Relaxed structures: Fd-3m ZnAl2S4(110) on Fd-3m Ge(110)

1 cell of ZnAl2S4(110) on 3 of Ge(110), with [1-10] along [1-1-2]; the film is strained by −1.8% and −1.8% in the plane and +1.4% along its normal. The learned potential PET-MAD placed the film on the substrate, for up to three pairs of terminations. DFT then relaxed up to 6 Å on each side of the interface, with the rest of the substrate held and the rest of the film rigid, and the same atoms of each slab alone.

The interface (24 Al, 66 Ge, 6 H, 48 S and 12 Zn atoms), relaxed in r2SCAN+rVV10:
156
Lattice="4.0008 5.658 0 -8.0016 5.658 0 0 0 60.48" pbc="T T F"
H 0.011 1.942 7.891
H -6 5.136 7.887
H -1.999 5.136 7.887
H 2.002 5.136 7.887
H -3.99 7.6 7.891
H 0.011 7.6 7.891
Ge -3.997 2.852 9.133
Ge 0.004 2.852 9.133
Ge -1.997 4.229 9.133
Ge 2.004 4.229 9.133
Ge -3.997 8.509 9.133
Ge -1.997 9.887 9.133
Ge 0.004 1.418 11.104
Ge -5.998 5.659 11.104
Ge -1.997 5.659 11.104
Ge 2.004 5.659 11.104
Ge -3.997 7.076 11.104
Ge 0.004 7.076 11.104
Ge -3.999 2.829 13.107
Ge 0.002 2.829 13.107
Ge -5.999 4.246 13.106
Ge -1.998 4.246 13.106
Ge 2.003 4.246 13.106
Ge -3.999 8.487 13.107
Ge 0 1.415 15.107
Ge -6.001 5.658 15.107
Ge -2 5.658 15.107
Ge 2 5.658 15.107
Ge -4.001 7.072 15.107
Ge 0 7.072 15.107
Ge -4.001 2.829 17.107
Ge 0 2.829 17.107
Ge -6.001 4.244 17.107
Ge -2 4.244 17.107
Ge 2 4.244 17.107
Ge -4.001 8.487 17.107
Ge 0 1.415 19.108
Ge -6.001 5.658 19.108
Ge -2 5.658 19.108
Ge 2 5.658 19.108
Ge -4.001 7.072 19.108
Ge 0 7.072 19.108
Ge -4.001 2.829 21.108
Ge 0 2.829 21.108
Ge -6.001 4.244 21.108
Ge -2 4.244 21.108
Ge 2 4.244 21.108
Ge -4.001 8.487 21.108
Ge 0 1.415 23.109
Ge -6.001 5.658 23.109
Ge -2 5.658 23.109
Ge 2 5.658 23.109
Ge -4.001 7.072 23.109
Ge 0 7.072 23.109
Ge -0.047 2.807 25.091
Ge 1.948 4.224 25.087
Ge -5.996 4.25 25.1
Ge -2.015 4.261 25.112
Ge -4.008 8.509 25.098
Ge -0.011 8.485 25.132
Ge -0.069 1.356 27.042
Ge -6 5.703 27.045
Ge -2.036 5.636 27.135
Ge 1.938 5.589 27.103
Ge -4.004 7.124 27.113
Ge -0.037 7.087 27.202
Ge -4.057 3.267 28.917
Ge 1.735 4.026 29.022
Ge -3.952 8.708 29.027
Ge -0.144 2.455 29.176
Ge -1.864 4.263 29.233
Ge -6.067 4.655 29.27
S 1.175 5.484 30.694
Zn -7.272 6.424 30.749
S -3.243 7.356 30.796
Al -1.177 5.936 31.036
S -0.363 7.699 32.326
S -3.953 10.472 32.381
Zn 1.834 4.163 32.503
S -6.13 7.504 32.487
S -2.28 4.827 32.658
Al -4.128 6.28 32.75
Al -2.286 8.884 32.655
S -5.304 4.83 34.105
S -1.154 1.935 34.347
Al -1.168 6.2 34.252
Al -7.269 6.27 34.251
S -3.132 7.592 34.31
S 0.764 4.85 34.398
Al -0.216 3.338 36.009
Al 1.852 6.259 36.02
S -0.201 7.484 36.03
Zn -4.184 4.105 36.054
S -2.043 4.875 36.07
S -6.322 7.547 36.053
S -4.156 10.612 36.052
Zn -4.247 8.38 36.2
S -1.114 1.928 37.703
S 0.767 4.838 37.704
Al -7.175 6.213 37.846
Al -1.174 6.212 37.845
S -5.234 4.838 37.988
S -3.114 7.585 37.986
Zn -2.15 2.656 39.636
Zn 1.803 4.112 39.635
S -2.15 4.941 39.636
Al -4.175 6.211 39.636
S -6.194 7.483 39.635
S -0.307 7.556 39.635
Al -2.174 9.04 39.634
S -4.04 10.525 39.635
S -5.234 4.838 41.283
S -3.115 7.586 41.282
Al -7.176 6.212 41.424
Al -1.174 6.213 41.426
S -1.113 1.927 41.566
S 0.767 4.838 41.567
Al -0.174 3.382 43.214
Zn -4.199 4.112 43.214
S -2.04 4.867 43.214
Al 1.827 6.211 43.215
S -0.193 7.483 43.214
S -6.308 7.556 43.214
Zn -4.151 8.314 43.215
S -4.151 10.599 43.215
S -1.114 1.928 44.862
S 0.767 4.838 44.863
Al -7.175 6.213 45.005
Al -1.174 6.212 45.004
S -5.234 4.838 45.147
S -3.114 7.585 45.145
Zn -2.272 2.743 46.664
Zn 1.734 4.159 46.843
S -2.125 4.974 46.827
Al -4.154 6.169 46.788
S -6.162 7.507 46.752
S -0.326 7.519 46.827
Al -2.126 9.036 46.789
S -4.057 10.485 46.754
S -3.06 7.546 48.414
S -1.102 1.917 48.506
S -5.241 4.844 48.483
Al -7.152 6.199 48.454
S 0.738 4.856 48.849
Al -1.175 6.211 48.841
Zn -4.365 8.466 49.875
Al -0.468 3.3 50.228
Al 1.806 6.509 50.226
S -6.375 7.685 50.246
S -4.293 10.623 50.24
S -2.067 4.841 50.513
S -0.176 7.514 50.506
Zn -4.322 4.195 50.72
Al -7.067 6.132 51.759
S -0.973 1.821 52.053
S -5.447 4.99 52.565

The strained slab of Fd-3m ZnAl2S4(110) alone (24 Al, 48 S and 12 Zn atoms), relaxed in r2SCAN+rVV10:
84
Lattice="4.0008 5.658 0 -8.0016 5.658 0 0 0 35.84" pbc="T T F"
S 0.539 4.92 6.792
S -3 7.421 7.284
Al -1.09 6.071 7.579
Zn 1.672 4.12 8.633
S -6.207 7.439 8.824
S -4.084 10.443 8.823
S -2.324 4.897 9.091
Al -4.216 6.442 9.101
S -0.395 7.628 9.088
Al -2.483 8.896 9.101
Zn -2.364 2.728 9.422
S -5.287 4.796 10.491
Al -7.2 6.15 10.51
S -3.131 7.515 10.818
S -1.087 1.827 10.93
S 0.737 4.782 10.852
Al -1.182 6.138 10.877
Al -0.152 3.319 12.55
Zn -4.283 4.088 12.502
S -6.351 7.46 12.517
S -4.152 10.57 12.517
S -2.08 4.771 12.582
Al 1.818 6.107 12.551
S -0.193 7.441 12.582
Zn -4.287 8.333 12.668
S -1.139 1.865 14.197
S 0.743 4.776 14.198
Al -1.199 6.15 14.339
Al -7.2 6.15 14.341
S -5.259 4.776 14.482
S -3.138 7.522 14.481
Zn -2.175 2.593 16.131
Zn 1.778 4.049 16.129
S -2.175 4.878 16.13
Al -4.199 6.149 16.13
S -6.218 7.421 16.129
S -0.331 7.493 16.129
Al -2.199 8.977 16.129
S -4.065 10.462 16.129
S -5.259 4.776 17.778
S -3.139 7.523 17.777
Al -7.2 6.15 17.919
Al -1.199 6.15 17.921
S -1.138 1.865 18.06
S 0.743 4.776 18.062
Al -0.198 3.319 19.708
Zn -4.223 4.049 19.709
S -2.064 4.804 19.709
Al 1.802 6.149 19.709
S -0.217 7.421 19.709
S -6.332 7.493 19.709
Zn -4.175 8.251 19.71
S -4.175 10.536 19.71
S -1.139 1.865 21.356
S 0.743 4.776 21.357
Al -1.199 6.15 21.498
Al -7.2 6.15 21.5
S -5.259 4.776 21.641
S -3.138 7.522 21.64
Zn -2.297 2.681 23.159
S -6.186 7.445 23.247
S -4.081 10.422 23.249
Zn 1.709 4.096 23.338
S -2.15 4.911 23.322
Al -4.178 6.107 23.283
S -0.35 7.456 23.322
Al -2.151 8.973 23.284
Al -7.177 6.137 24.948
S -3.085 7.483 24.908
S -1.127 1.854 25
S -5.265 4.782 24.977
S 0.714 4.794 25.343
Al -1.2 6.149 25.335
Zn -4.389 8.404 26.369
Al -0.493 3.238 26.722
Al 1.781 6.447 26.721
S -6.4 7.623 26.74
S -4.318 10.561 26.735
S -2.092 4.779 27.007
S -0.2 7.451 27.001
Zn -4.346 4.132 27.215
Al -7.092 6.07 28.253
S -0.997 1.759 28.547
S -5.472 4.927 29.059
